Relaxed point defects in Cu10Hg3Zn2Sn5S20 (C2)

Each is one defect in a periodic cell, named by the atoms that it adds and removes. Nearby atoms may have rearranged, and its site needn't be the most stable one. Unless it was free, the lattice is the bulk crystal's, which may come from another functional.

Ni in place of one Cu atom (Cu29Hg9NiS60Sn15Zn6, atomic moments summing to 1 μB), relaxed in r2SCAN:
120
Lattice="6.1089 -8.263 -0.001 6.1089 8.263 -0.001 -0.2059 0 24.6154" pbc="T T T"
Hg 6.102 -5.508 0.001
Hg 6.114 -0.002 0.007
S 4.08 -4.037 0.601
S 10.178 -1.298 0.593
S 4.089 1.47 0.606
Cu 8.515 -2.737 1.253
Cu 2.417 0.032 1.253
Cu 8.505 2.815 1.261
S 6.81 -6.909 2.018
S 6.805 -1.406 2.032
S 6.799 4.152 2.056
Sn 4.829 -2.746 2.531
Sn 10.934 0.027 2.503
Sn 4.836 2.782 2.522
S 8.958 -4.155 3.005
S 2.856 -1.395 2.995
S 8.963 1.373 2.986
Cu 7.246 -5.484 3.77
Cu 7.263 0.049 3.755
Cu 7.214 5.609 3.803
S 5.579 -4.058 4.447
S 5.604 1.482 4.44
S 5.57 7.062 4.494
Hg 9.661 -2.715 5.012
Hg 3.585 0.015 5.013
Hg 9.638 2.752 5.053
S 7.614 -1.269 5.611
S 1.521 1.446 5.609
S 7.634 4.254 5.624
Ni 6.051 -8.235 6.332
Cu 6.011 -2.753 6.299
Cu 6.01 2.781 6.303
S 4.275 -1.431 7.013
S 10.399 1.247 6.987
S 4.265 4.088 7.006
Sn 2.304 2.742 7.536
Sn 2.291 -2.734 7.556
Sn 8.375 -0.008 7.552
S 6.491 -4.109 8.094
S 6.472 1.428 8.104
S 6.474 6.96 8.111
Cu 4.763 -5.536 8.695
Cu 4.758 0.013 8.733
Cu 4.755 5.543 8.723
S 9.058 -1.455 9.402
S 2.969 1.303 9.403
S 9.084 4.034 9.37
Zn 7.176 -2.776 9.913
Zn 1.083 -0.003 9.939
Zn 7.185 2.741 9.919
S 5.309 -6.945 10.449
S 5.306 -1.441 10.442
S 5.318 4.086 10.434
Cu 3.553 -2.795 11.101
Cu 9.659 -0.019 11.116
Cu 3.563 2.746 11.115
S 7.918 -4.122 11.7
S 1.817 -1.38 11.702
S 7.916 1.388 11.702
Sn 6.005 -5.523 12.304
Sn 6.005 -0.019 12.296
Sn 6.004 5.495 12.303
S 4.092 -4.125 12.908
S 10.201 -1.369 12.907
S 4.096 1.387 12.903
Cu 8.461 -2.771 13.498
Cu 2.356 -0.017 13.494
Cu 8.462 2.738 13.499
S 6.698 -6.946 14.161
S 6.695 -1.434 14.161
S 6.696 4.075 14.163
Zn 4.826 -2.769 14.694
Zn 10.936 -0.016 14.694
Zn 4.829 2.739 14.694
S 2.938 -1.456 15.213
S 9.047 1.297 15.213
S 2.938 4.051 15.214
Cu 7.258 -5.506 15.879
Cu 7.257 0.004 15.88
Cu 7.259 5.514 15.88
S 5.532 -4.092 16.506
S 5.532 1.418 16.508
S 5.532 6.926 16.509
Sn 9.725 -2.756 17.058
Sn 3.615 -0.001 17.061
Sn 9.724 2.754 17.059
S 7.746 -1.441 17.596
S 1.637 1.314 17.599
S 7.747 4.069 17.598
Cu 6.007 -2.745 18.319
Cu -0.102 0.009 18.323
Cu 6.006 2.765 18.322
S 4.384 -1.265 18.999
S 10.493 1.49 18.998
S 4.384 4.245 19.001
Hg 2.37 -2.745 19.589
Hg 8.479 0.009 19.585
Hg 2.371 2.763 19.588
S 6.426 -4.054 20.169
S 6.427 1.456 20.171
S 6.426 6.963 20.17
Cu 4.763 -5.47 20.862
Cu 4.763 0.039 20.861
Cu 4.759 5.551 20.864
S 3.047 -4.146 21.624
S 9.151 -1.389 21.627
S 3.046 1.36 21.624
Sn 7.175 -2.742 22.088
Sn 1.066 0.015 22.088
Sn 7.177 2.772 22.088
S 5.196 -6.917 22.587
S 5.203 -1.403 22.59
S 5.2 4.104 22.59
Cu 3.492 -2.717 23.372
Cu 9.586 0.042 23.38
Cu 3.491 2.785 23.375
S 7.921 -4.045 24.014
S 1.82 -1.28 24.016
S 7.918 1.486 24.028
Hg 5.905 5.519 24.611

Ni in place of one Cu atom (Cu29Hg9NiS60Sn15Zn6, charge +2, atomic moments summing to 0.9 μB), loosely relaxed in r2SCAN:
120
Lattice="6.1089 -8.263 -0.001 6.1089 8.263 -0.001 -0.2059 0 24.6154" pbc="T T T"
Hg 6.111 -5.5 0.01
Hg 6.107 0.007 -0.001
Hg 6.111 5.516 0.005
S 4.077 -4.048 0.598
S 10.188 -1.296 0.601
S 4.077 1.46 0.596
Cu 8.521 -2.74 1.247
Cu 8.519 2.772 1.249
Cu 2.413 0.018 1.251
S 6.811 -6.915 2.025
S 6.81 -1.406 2.016
S 6.811 4.105 2.025
Sn 4.83 -2.739 2.52
Sn 10.939 0.014 2.524
Sn 4.831 2.77 2.518
S 8.956 -4.158 2.994
S 2.848 -1.402 2.997
S 8.958 1.354 2.996
Cu 7.242 -5.478 3.762
Cu 7.242 0.033 3.75
Cu 7.242 5.545 3.761
S 5.582 -4.048 4.445
S 5.583 1.46 4.442
S 5.581 6.972 4.455
Hg 9.645 -2.739 5.016
Hg 3.537 0.022 5.016
Hg 9.648 2.77 5.017
S 7.62 -1.272 5.609
S 1.504 1.476 5.621
S 7.619 4.236 5.617
Cu 6 -2.744 6.298
Cu 12.099 0.005 6.317
Cu 5.998 2.76 6.296
S 4.261 -1.429 7.009
S 10.363 1.332 7.024
S 4.259 4.075 7.01
Sn 2.28 -2.743 7.535
Sn 8.387 0.001 7.538
Sn 2.273 2.767 7.535
S 6.463 -4.09 8.108
S 6.473 1.417 8.104
S 6.47 6.924 8.132
Cu 4.726 -5.484 8.741
Cu 4.748 0.007 8.729
Cu 4.736 5.511 8.732
S 9.059 -1.45 9.4
S 2.962 1.311 9.392
S 9.055 4.089 9.418
Zn 7.18 -2.772 9.912
Zn 1.077 0.009 9.912
Zn 7.183 2.738 9.908
S 5.299 -6.944 10.442
S 5.303 -1.437 10.443
S 5.303 4.063 10.443
Cu 3.518 -2.742 11.141
Cu 9.65 -0.015 11.11
Cu 3.543 2.733 11.123
S 7.917 -4.115 11.713
S 7.917 1.401 11.705
S 1.755 -1.372 11.755
Sn 6.006 -5.518 12.276
Sn 6.05 -0.044 12.288
Sn 5.937 5.455 12.326
S 4.096 -4.129 12.91
S 10.183 -1.357 12.908
S 4.146 1.418 12.919
Ni 2.405 0.019 13.431
Cu 8.456 -2.77 13.505
Cu 8.463 2.741 13.502
S 6.723 -7 14.146
S 6.696 -1.43 14.177
S 6.708 4.078 14.17
Zn 4.806 -2.739 14.678
Zn 10.923 -0.034 14.712
Zn 4.834 2.78 14.734
S 2.891 -1.398 15.171
S 9.056 1.302 15.211
S 2.922 4.055 15.219
Cu 7.245 -5.54 15.859
Cu 7.273 0.003 15.89
Cu 7.273 5.529 15.88
S 5.527 -4.09 16.469
S 5.549 1.423 16.506
S 5.526 6.918 16.519
Sn 9.721 -2.763 17.075
Sn 3.619 0.037 17.086
Sn 9.725 2.754 17.069
S 7.751 -1.44 17.6
S 1.627 1.321 17.61
S 7.757 4.086 17.589
Cu 6.018 -2.767 18.303
Cu -0.105 0.007 18.329
Cu 6.022 2.774 18.316
S 4.386 -1.288 18.969
S 10.491 1.485 18.999
S 4.388 4.234 19.004
Hg 2.358 -2.742 19.617
Hg 8.472 0.007 19.602
Hg 2.37 2.77 19.611
S 6.422 -4.059 20.163
S 6.426 1.455 20.159
S 6.424 6.962 20.172
Cu 4.772 0.009 20.839
Cu 4.769 -5.487 20.867
Cu 4.767 5.534 20.866
S 3.052 -4.159 21.619
S 9.161 -1.4 21.619
S 3.059 1.342 21.612
Sn 7.177 -2.743 22.084
Sn 1.068 0.015 22.093
Sn 7.174 2.765 22.087
S 5.201 -6.918 22.597
S 5.199 -1.41 22.582
S 5.201 4.099 22.594
Cu 3.492 -2.733 23.368
Cu 9.6 0.021 23.371
Cu 3.49 2.772 23.362
S 7.931 -4.048 24.008
S 1.822 -1.291 24.015
S 7.928 1.463 24.012

Au in place of one Cu atom (AuCu29Hg9S60Sn15Zn6), loosely relaxed in r2SCAN:
120
Lattice="6.1089 -8.263 -0.001 6.1089 8.263 -0.001 -0.2059 0 24.6154" pbc="T T T"
Hg 6.1 -5.548 0.016
Hg 6.145 5.561 -0.002
S 4.31 1.668 0.4
S 4.089 -4.016 0.592
S 10.184 -1.285 0.594
Cu 8.54 -2.736 1.246
Cu 8.528 2.819 1.244
Au 3.113 0.035 1.577
S 6.749 -6.898 2.044
S 6.804 4.137 2.026
S 6.83 -1.414 2.05
Sn 4.859 -2.773 2.539
Sn 10.907 0.032 2.522
Sn 4.848 2.782 2.515
S 8.951 -4.182 2.979
S 8.932 1.381 2.991
S 2.854 -1.565 3.26
Cu 7.227 -5.487 3.762
Cu 7.252 0.049 3.771
Cu 7.104 5.495 3.824
S 5.598 -4.058 4.474
S 5.592 1.473 4.45
S 5.524 6.993 4.464
Hg 9.614 -2.768 5.012
Hg 9.642 2.783 5.017
Hg 3.569 0.091 5.151
S 7.61 -1.27 5.62
S 1.496 1.487 5.635
S 7.601 4.217 5.656
Cu 5.999 -2.743 6.318
Cu 12.089 0.022 6.317
Cu 5.977 2.753 6.33
S 10.346 1.336 7.018
S 4.237 4.076 7.017
S 4.258 -1.452 7.063
Sn 8.378 0.003 7.549
Sn 2.262 -2.753 7.567
Sn 2.262 2.761 7.568
S 6.455 -4.093 8.117
S 6.453 1.402 8.117
S 6.454 6.926 8.108
Cu 4.729 -5.491 8.748
Cu 4.732 5.522 8.74
Cu 4.735 0.01 8.773
S 9.052 -1.448 9.399
S 2.942 1.305 9.411
S 9.048 4.058 9.413
Zn 7.172 -2.768 9.923
Zn 1.06 -0.018 9.92
Zn 7.169 2.732 9.92
S 5.297 -6.946 10.446
S 5.297 4.069 10.444
S 5.3 -1.443 10.468
Cu 3.533 -2.767 11.13
Cu 9.644 -0.011 11.116
Cu 3.538 2.743 11.125
S 7.901 -4.117 11.707
S 1.789 -1.363 11.708
S 7.9 1.389 11.708
Sn 5.985 -5.519 12.302
Sn 5.989 -0.01 12.316
Sn 5.985 5.496 12.302
S 4.076 -4.118 12.914
S 10.182 -1.362 12.903
S 4.076 1.392 12.914
Cu 8.445 -2.761 13.498
Cu 2.337 -0.01 13.5
Cu 8.445 2.745 13.498
S 6.677 -6.941 14.156
S 6.683 -1.43 14.172
S 6.68 4.078 14.16
Zn 4.807 -2.756 14.695
Zn 10.908 0.003 14.686
Zn 4.806 2.755 14.696
S 2.917 -1.452 15.212
S 9.02 1.305 15.212
S 2.917 4.061 15.212
Cu 7.236 -5.494 15.862
Cu 7.239 0.012 15.886
Cu 7.242 5.515 15.875
S 5.516 -4.085 16.498
S 5.516 1.429 16.504
S 5.516 6.933 16.484
Sn 9.712 -2.744 17.05
Sn 3.606 0.002 17.053
Sn 9.709 2.761 17.051
S 7.737 -1.431 17.597
S 1.627 1.322 17.57
S 7.736 4.077 17.59
Cu 5.998 -2.74 18.305
Cu -0.114 0.024 18.28
Cu 6 2.773 18.314
S 4.374 -1.27 18.985
S 10.485 1.486 18.976
S 4.376 4.252 18.983
Hg 2.362 2.772 19.544
Hg 2.355 -2.744 19.592
Hg 8.469 0.02 19.584
S 6.421 -4.054 20.146
S 6.418 6.98 20.118
S 6.421 1.467 20.163
Cu 4.774 -5.484 20.835
Cu 4.765 0.04 20.835
Cu 4.757 5.581 20.825
S 3.057 -4.165 21.595
S 9.151 -1.379 21.617
S 3.037 1.361 21.57
Sn 1.061 0.006 22.048
Sn 7.172 -2.736 22.055
Sn 7.171 2.784 22.078
S 5.21 -6.911 22.566
S 5.198 -1.402 22.561
S 5.222 4.162 22.555
Cu 3.43 2.906 23.193
Cu 3.485 -2.73 23.331
Cu 9.613 0.048 23.367
S 1.821 -1.292 23.939
S 7.884 -4.022 24.001
S 7.957 1.503 24.008
Hg 6.026 -0.09 24.584

Ag in place of one Cu atom (AgCu29Hg9S60Sn15Zn6), relaxed in r2SCAN:
120
Lattice="6.1089 -8.263 -0.001 6.1089 8.263 -0.001 -0.2059 0 24.6154" pbc="T T T"
Hg 6.111 -5.499 -0.002
Hg 6.117 0.013 0.012
Hg 6.111 5.519 0.001
S 4.081 -4.045 0.603
S 10.187 -1.288 0.589
S 4.081 1.464 0.6
Cu 8.521 -2.72 1.247
Cu 2.412 0.031 1.246
Cu 8.521 2.785 1.247
S 6.806 -6.909 2.017
S 6.808 -1.403 2.028
S 6.806 4.105 2.017
Sn 4.83 -2.737 2.519
Sn 10.936 0.019 2.506
Sn 4.829 2.77 2.52
S 8.962 -4.15 2.984
S 2.854 -1.395 2.987
S 8.96 1.357 2.986
Cu 7.246 -5.457 3.745
Cu 7.249 5.555 3.744
Cu 7.248 0.048 3.755
S 5.579 -4.047 4.439
S 5.578 1.46 4.439
S 5.575 6.964 4.419
Hg 9.638 -2.738 5.019
Hg 3.535 0.012 5.025
Hg 9.64 2.772 5.018
S 7.618 -1.268 5.606
S 1.514 1.492 5.595
S 7.618 4.239 5.595
Cu 6.005 -2.745 6.295
Cu 12.11 0.015 6.256
Cu 6.006 2.763 6.292
S 4.26 -1.436 7.006
S 10.37 1.313 6.992
S 4.259 4.073 6.996
Sn 2.28 -2.758 7.53
Sn 8.389 -0.001 7.538
Sn 2.283 2.753 7.533
S 6.464 6.924 8.044
S 6.482 -4.091 8.097
S 6.477 1.417 8.096
Cu 4.767 -5.508 8.713
Cu 4.753 0.014 8.725
Cu 4.751 5.532 8.707
S 9.068 -1.454 9.387
S 2.95 1.291 9.38
S 9.074 4.028 9.359
Zn 7.18 -2.766 9.915
Zn 1.053 -0.021 9.856
Zn 7.182 2.735 9.915
S 5.316 -6.945 10.431
S 5.315 -1.424 10.442
S 5.304 4.073 10.403
Cu 3.588 -2.806 11.065
Cu 9.674 -0.024 11.101
Cu 3.533 2.764 11.058
S 1.765 -1.469 11.543
S 7.91 -4.119 11.701
S 7.954 1.396 11.694
Sn 5.974 -5.502 12.28
Sn 6.047 -0.012 12.289
Sn 5.979 5.471 12.281
S 4.078 -4.092 12.901
S 10.191 -1.375 12.892
S 4.244 1.509 12.852
Cu 8.46 -2.777 13.503
Ag 2.352 -0.012 13.516
Cu 8.467 2.748 13.499
S 6.531 -6.829 14.228
S 6.7 -1.434 14.167
S 6.726 4.112 14.166
Zn 4.85 -2.789 14.709
Zn 10.863 -0.021 14.697
Zn 4.874 2.78 14.71
S 9 1.31 15.229
S 2.95 4.051 15.22
S 2.978 -1.573 15.386
Cu 7.274 -5.469 15.937
Cu 7.238 -0.002 15.894
Cu 7.206 5.485 15.938
S 5.538 -4.081 16.547
S 5.529 1.426 16.52
S 5.513 6.941 16.511
Sn 9.719 -2.753 17.071
Sn 3.63 -0.002 17.113
Sn 9.722 2.757 17.069
S 7.74 -1.439 17.61
S 1.644 1.305 17.608
S 7.732 4.047 17.637
Cu -0.102 0.009 18.328
Cu 6.005 -2.735 18.352
Cu 5.994 2.749 18.35
S 4.397 -1.258 19.049
S 10.497 1.489 19.004
S 4.381 4.243 19.009
Hg 2.38 -2.74 19.591
Hg 8.485 0.015 19.592
Hg 2.369 2.758 19.595
S 6.433 -4.058 20.184
S 6.428 1.446 20.192
S 6.43 6.961 20.172
Cu 4.764 -5.47 20.866
Cu 4.766 0.046 20.9
Cu 4.767 5.549 20.867
S 3.05 -4.147 21.629
S 9.158 -1.394 21.624
S 3.045 1.365 21.634
Sn 7.179 -2.737 22.096
Sn 1.069 0.014 22.089
Sn 7.182 2.774 22.094
S 5.203 -6.914 22.591
S 5.205 -1.407 22.614
S 5.202 4.104 22.592
Cu 3.491 -2.723 23.378
Cu 9.601 0.037 23.368
Cu 3.494 2.792 23.379
S 7.929 -4.038 24.02
S 1.819 -1.285 24.015
S 7.93 1.47 24.017

Ru in place of one Cu atom (Cu29Hg9RuS60Sn15Zn6, charge +1, atomic moments summing to 1.7 μB), loosely relaxed in r2SCAN:
120
Lattice="6.1089 -8.263 -0.001 6.1089 8.263 -0.001 -0.2059 0 24.6154" pbc="T T T"
S 4.117 -4.026 0.618
S 10.178 -1.271 0.578
S 4.195 1.494 0.554
Cu 8.534 -2.718 1.249
Ru 2.489 0.05 1.256
Cu 8.536 2.827 1.261
S 6.851 -6.954 2.014
S 6.83 -1.388 2.044
S 6.852 4.172 2.041
Sn 10.903 -0.01 2.529
Sn 4.897 2.803 2.531
Sn 4.862 -2.727 2.552
S 8.997 -4.156 2.974
S 8.962 1.386 2.987
S 2.865 -1.328 3.086
Cu 7.304 -5.504 3.741
Cu 7.271 0.06 3.775
Cu 7.259 5.607 3.789
S 5.615 -4.1 4.418
S 5.611 1.481 4.45
S 5.56 6.974 4.458
Hg 9.632 -2.763 5.048
Hg 9.641 2.741 5.069
Hg 3.593 0.086 5.196
S 7.626 -1.277 5.609
S 1.512 1.488 5.628
S 7.649 4.261 5.609
Cu 6.033 -2.803 6.283
Cu 12.111 0.003 6.307
Cu 6.03 2.784 6.305
S 4.307 -1.481 7.031
S 10.371 1.309 7.028
S 4.271 4.073 7.016
Sn 2.292 -2.757 7.572
Sn 8.389 -0.016 7.556
Sn 2.295 2.758 7.572
S 6.481 -4.106 8.11
S 6.486 1.417 8.094
S 6.486 6.923 8.102
Cu 4.777 0.001 8.744
Cu 4.765 5.518 8.742
Cu 4.761 -5.505 8.753
S 9.073 -1.463 9.396
S 2.974 1.283 9.393
S 9.072 4.045 9.402
Zn 7.181 -2.77 9.927
Zn 1.073 -0.016 9.927
Zn 7.177 2.735 9.925
S 5.309 4.065 10.446
S 5.311 -6.954 10.452
S 5.312 -1.444 10.454
Cu 3.553 -2.782 11.124
Cu 9.659 -0.027 11.118
Cu 3.555 2.722 11.118
S 7.92 -4.13 11.696
S 1.809 -1.372 11.701
S 7.917 1.383 11.699
Sn 6.003 -5.524 12.306
Sn 6.003 -0.016 12.309
Sn 6.002 5.492 12.304
S 4.089 -4.127 12.912
S 10.195 -1.374 12.905
S 4.088 1.38 12.912
Cu 8.457 -2.777 13.493
Cu 2.348 -0.021 13.499
Cu 8.457 2.734 13.496
S 6.691 -6.949 14.161
S 6.694 -1.442 14.163
S 6.692 4.069 14.162
Zn 4.82 -2.765 14.695
Zn 10.922 -0.008 14.684
Zn 4.82 2.742 14.695
S 2.925 -1.462 15.217
S 9.031 1.296 15.215
S 2.923 4.045 15.21
Cu 7.242 -5.505 15.874
Cu 7.242 0.004 15.874
Cu 7.242 5.511 15.875
S 5.524 -4.088 16.508
S 5.522 1.416 16.508
S 5.516 6.925 16.497
Sn 9.711 -2.757 17.043
Sn 9.717 2.758 17.045
Sn 3.604 0.001 17.051
S 7.736 -1.44 17.592
S 1.617 1.308 17.588
S 7.732 4.063 17.59
Cu 5.996 -2.74 18.312
Cu -0.138 0.016 18.295
Cu 5.996 2.759 18.315
S 4.378 -1.259 18.997
S 10.476 1.509 19.002
S 4.365 4.232 18.983
Hg 2.366 -2.737 19.54
Hg 2.348 2.767 19.546
Hg 8.478 0.008 19.552
S 6.39 6.948 20.118
S 6.414 -4.048 20.162
S 6.424 1.455 20.169
Cu 4.723 5.556 20.825
Cu 4.726 -5.424 20.853
Cu 4.743 0.055 20.852
S 3.018 -4.096 21.643
S 9.137 -1.379 21.618
S 3.022 1.367 21.601
Sn 1.035 0.019 22.006
Sn 7.173 -2.744 22.068
Sn 7.171 2.778 22.067
S 5.189 -6.899 22.558
S 5.186 -1.408 22.576
S 5.185 4.11 22.557
Cu 3.477 2.791 23.34
Cu 3.45 -2.689 23.416
Cu 9.59 0.061 23.352
S 7.929 -4.03 24.016
S 1.756 -1.263 24.005
S 7.939 1.521 24.022
Hg 5.902 -5.503 24.569
Hg 6.037 -0.074 24.56
Hg 5.837 5.465 24.598

Ru in place of one Cu atom (Cu29Hg9RuS60Sn15Zn6, charge +3), loosely relaxed in r2SCAN:
120
Lattice="6.1089 -8.263 -0.001 6.1089 8.263 -0.001 -0.2059 0 24.6154" pbc="T T T"
Hg 5.985 5.416 0.029
S 4.106 -4.011 0.616
S 10.195 -1.241 0.573
S 4.027 1.404 0.58
Cu 8.554 -2.704 1.257
Ru 2.441 -0.052 1.26
Cu 8.55 2.827 1.267
S 6.906 -6.923 1.964
S 6.847 -1.363 2.037
S 6.849 4.144 2.05
Sn 4.919 -2.748 2.541
Sn 10.932 0.002 2.534
Sn 4.878 2.781 2.565
S 9.012 -4.129 2.986
S 9.001 1.391 2.99
S 2.934 -1.313 3.097
Cu 7.326 -5.504 3.719
Cu 7.304 0.064 3.792
Cu 7.313 5.638 3.769
S 5.637 -4.106 4.421
S 5.596 6.98 4.449
S 5.646 1.474 4.469
Hg 9.66 -2.759 5.09
Hg 9.659 2.732 5.097
Hg 3.62 0.13 5.276
S 7.655 -1.278 5.616
S 1.529 1.497 5.615
S 7.686 4.284 5.587
Cu 6.063 -2.81 6.289
Cu 12.137 0.001 6.31
Cu 6.077 2.797 6.307
S 4.342 -1.483 7.031
S 10.401 1.311 7.036
S 4.31 4.069 7.028
Sn 2.312 -2.747 7.582
Sn 8.417 -0.013 7.572
Sn 2.315 2.766 7.583
S 6.506 -4.097 8.121
S 6.517 1.43 8.097
S 6.513 6.937 8.11
Cu 4.81 -0.001 8.744
Cu 4.792 -5.509 8.768
Cu 4.799 5.52 8.753
S 9.105 -1.465 9.403
S 3.002 1.283 9.388
S 9.104 4.047 9.396
Zn 7.202 2.752 9.944
Zn 7.204 -2.756 9.951
Zn 1.097 -0.002 9.953
S 5.322 -6.958 10.465
S 5.32 -1.443 10.454
S 5.322 4.065 10.457
Cu 3.564 -2.789 11.128
Cu 9.668 -0.035 11.132
Cu 3.564 2.716 11.12
S 7.932 -4.135 11.705
S 1.822 -1.376 11.709
S 7.93 1.382 11.705
Sn 6.01 -5.523 12.317
Sn 6.01 -0.012 12.312
Sn 6.01 5.495 12.314
S 4.091 -4.13 12.914
S 10.201 -1.378 12.92
S 4.091 1.379 12.914
Cu 8.461 -2.785 13.5
Cu 2.353 -0.025 13.504
Cu 8.461 2.728 13.502
S 6.698 -6.953 14.169
S 6.697 -1.445 14.162
S 6.698 4.064 14.167
Zn 4.818 -2.762 14.693
Zn 10.927 -0.005 14.693
Zn 4.819 2.746 14.693
S 2.919 -1.466 15.221
S 9.03 1.292 15.224
S 2.92 4.042 15.224
Cu 7.241 -5.515 15.885
Cu 7.238 -0.003 15.873
Cu 7.236 5.504 15.877
S 5.523 -4.089 16.51
S 5.52 1.416 16.509
S 5.519 6.921 16.512
Sn 9.709 -2.756 17.049
Sn 3.603 0.002 17.045
Sn 9.717 2.76 17.045
S 7.727 -1.444 17.594
S 1.604 1.294 17.6
S 7.723 4.056 17.594
Cu 5.987 -2.744 18.314
Cu -0.15 -0.004 18.314
Cu 5.988 2.748 18.315
S 4.374 -1.258 18.999
S 10.47 1.51 19.015
S 4.365 4.228 18.996
Hg 2.361 -2.724 19.503
Hg 8.471 0.011 19.53
Hg 2.333 2.795 19.508
S 6.367 6.923 20.139
S 6.397 -4.048 20.17
S 6.414 1.454 20.175
Cu 4.731 0.056 20.846
Cu 4.692 -5.405 20.852
Cu 4.699 5.526 20.851
S 2.992 -4.078 21.647
S 9.125 -1.369 21.616
S 3.008 1.367 21.591
Sn 1.008 0.05 21.981
Sn 7.166 -2.731 22.061
Sn 7.162 2.77 22.067
S 5.157 -6.884 22.564
S 5.172 -1.399 22.58
S 5.161 4.083 22.598
Cu 9.556 0.075 23.344
Cu 3.429 -2.676 23.408
Cu 3.437 2.741 23.361
S 7.932 -4.009 24.025
S 1.755 -1.259 24.014
S 7.904 1.52 24.043
Hg 5.893 -5.447 24.516
Hg 6.007 -0.07 24.56

Ru in place of one Cu atom (Cu29Hg9RuS60Sn15Zn6, charge -1), loosely relaxed in r2SCAN:
120
Lattice="6.1089 -8.263 -0.001 6.1089 8.263 -0.001 -0.2059 0 24.6154" pbc="T T T"
S 4.16 1.75 0.029
Hg 6.118 -5.563 0.079
Hg 5.961 -0.009 0.115
Hg 6.217 5.396 0.243
S 10.247 -1.292 0.579
S 4.054 -4.115 0.66
Cu 8.566 -2.678 1.222
Cu 8.404 2.746 1.288
Ru 2.932 0.327 1.372
S 6.805 -1.418 2.043
S 1.013 1.346 2.023
S 6.576 3.823 2.134
Sn 11.08 0.032 2.476
Sn 4.791 -2.743 2.552
Sn 4.448 2.26 2.551
S 8.966 -4.115 2.965
S 2.784 -1.389 3.048
S 9.012 1.3 2.973
Cu 7.136 5.439 3.651
Cu 7.28 -5.426 3.782
Cu 7.279 0.026 3.783
S 5.615 6.967 4.445
S 5.559 -4.074 4.455
S 5.672 1.422 4.622
Hg 9.723 -2.806 4.959
Hg 9.597 2.718 4.994
Hg 3.653 -0.033 5.102
S 7.677 -1.332 5.636
S 1.554 1.476 5.614
S 7.635 4.253 5.613
Cu 6.026 -2.774 6.307
Cu 12.129 0.018 6.282
Cu 6.049 2.805 6.38
S 10.371 1.31 7.009
S 4.277 4.091 7.05
S 4.292 -1.486 7.095
Sn 8.397 -0.017 7.54
Sn 2.306 2.75 7.538
Sn 2.287 -2.775 7.56
S 6.487 -4.116 8.121
S 6.491 6.931 8.106
S 6.503 1.407 8.164
Cu 4.741 -5.503 8.727
Cu 4.765 0.018 8.767
Cu 4.762 5.548 8.755
S 9.067 -1.449 9.416
S 2.965 1.302 9.41
S 9.066 4.042 9.423
Zn 7.187 -2.773 9.915
Zn 1.08 -0.016 9.916
Zn 7.191 2.732 9.964
S 5.312 -6.95 10.44
S 5.319 -1.443 10.471
S 5.318 4.08 10.461
Cu 3.553 -2.769 11.122
Cu 9.662 -0.01 11.122
Cu 3.558 2.743 11.121
S 7.92 -4.119 11.707
S 1.809 -1.365 11.709
S 7.926 1.384 11.743
Sn 6.002 -5.521 12.288
Sn 6.008 -0.017 12.319
Sn 6.007 5.498 12.316
S 4.095 -4.121 12.911
S 10.202 -1.362 12.912
S 4.095 1.39 12.914
Cu 8.459 -2.757 13.495
Cu 2.354 -0.01 13.499
Cu 8.467 2.753 13.521
S 6.69 -6.939 14.146
S 6.698 -1.429 14.181
S 6.698 4.083 14.182
Zn 4.827 -2.767 14.694
Zn 10.93 -0.004 14.697
Zn 4.831 2.738 14.7
S 2.94 -1.455 15.206
S 9.05 1.311 15.23
S 2.948 4.069 15.204
Cu 7.252 -5.466 15.832
Cu 7.258 0.024 15.891
Cu 7.263 5.525 15.9
S 5.531 -4.08 16.501
S 5.527 1.427 16.519
S 5.532 6.943 16.509
Sn 9.722 -2.736 17.055
Sn 3.613 -0.004 17.062
Sn 9.721 2.774 17.077
S 1.625 1.323 17.518
S 7.749 -1.419 17.602
S 7.751 4.092 17.622
Cu 6.003 -2.721 18.308
Cu -0.101 0.052 18.319
Cu 6.006 2.785 18.334
S 4.369 -1.267 18.993
S 10.492 1.517 19.014
S 4.361 4.255 18.981
Hg 2.305 2.781 19.501
Hg 8.46 0.05 19.601
Hg 2.351 -2.751 19.678
S 6.445 7.018 20.144
S 6.402 -4.03 20.152
S 6.408 1.482 20.184
Cu 4.756 5.637 20.784
Cu 4.754 -5.448 20.9
Cu 4.748 0.045 20.866
S 2.996 1.378 21.481
S 9.139 -1.357 21.607
S 3.037 -4.139 21.702
Sn 7.135 -2.684 22.058
Sn 7.145 2.773 22.134
Sn 1.09 -0.02 22.17
S 5.302 4.3 22.541
S 5.222 -6.903 22.597
S 5.15 -1.409 22.58
Cu 3.414 3.104 22.941
Cu 9.616 0.056 23.394
Cu 3.425 -2.69 23.498
S 7.878 -3.98 23.97
S 7.869 1.416 24.028
S 1.855 -1.18 24.236
